Relaxed structures: P63/mmc Ru(0001) on Fm-3m Li2Te(111)

3 cells of Ru(0001) on 1 of Li2Te(111), with [01-10] along [10-1]; the film is strained by −1.9% and −1.9% in the plane and +1.1% along its normal. The learned potential PET-MAD placed the film on the substrate, for up to three pairs of terminations. DFT then relaxed up to 6 Å on each side of the interface, with the rest of the substrate held and the rest of the film rigid, and the same atoms of each slab alone.

The interface (Li10Ru18Te5), relaxed in r2SCAN+rVV10:
33
Lattice="4.5849 0 0 -2.2925 3.9706 0 0 0 43.2" pbc="T T F"
Li 2.299 1.326 7.31
Te 0.005 2.649 7.977
Li 0.007 0.005 8.943
Li -0.001 2.646 10.789
Te 0 0 11.726
Li 2.292 1.323 12.662
Li 0 0 14.534
Te 2.292 1.323 15.47
Li 0 2.647 16.406
Li 2.292 1.323 18.277
Te -0.004 2.644 19.196
Li 2.287 3.968 20.04
Li -0.03 2.621 22.021
Te 2.258 3.947 22.85
Li 2.257 1.297 23.135
Ru 3.792 1.287 25.333
Ru 1.482 2.62 25.341
Ru -0.811 3.926 25.333
Ru 2.255 1.291 27.404
Ru -0.04 2.615 27.421
Ru 2.255 3.942 27.417
Ru 3.785 1.296 29.561
Ru 1.494 2.621 29.561
Ru -0.801 3.944 29.561
Ru 2.256 1.296 31.738
Ru -0.037 2.62 31.738
Ru 2.256 3.943 31.738
Ru 3.784 1.297 33.904
Ru 1.491 2.621 33.904
Ru -0.801 3.944 33.904
Ru 2.257 1.297 35.98
Ru -0.035 2.62 35.98
Ru 2.257 3.944 35.98

The strained slab of P63/mmc Ru(0001) alone (Ru18), relaxed in r2SCAN+rVV10:
18
Lattice="4.5849 0 0 -2.2925 3.9706 0 0 0 24" pbc="T T F"
Ru 3.781 1.289 6.668
Ru 1.488 2.613 6.668
Ru -0.804 3.936 6.668
Ru 2.247 1.28 8.744
Ru -0.045 2.604 8.744
Ru 2.247 3.927 8.744
Ru 3.778 1.285 10.891
Ru 1.485 2.608 10.891
Ru -0.807 3.932 10.891
Ru 2.249 1.284 13.069
Ru -0.043 2.607 13.069
Ru 2.249 3.931 13.069
Ru 3.777 1.285 15.235
Ru 1.484 2.608 15.235
Ru -0.808 3.932 15.235
Ru 2.25 1.285 17.311
Ru -0.042 2.608 17.311
Ru 2.25 3.932 17.311
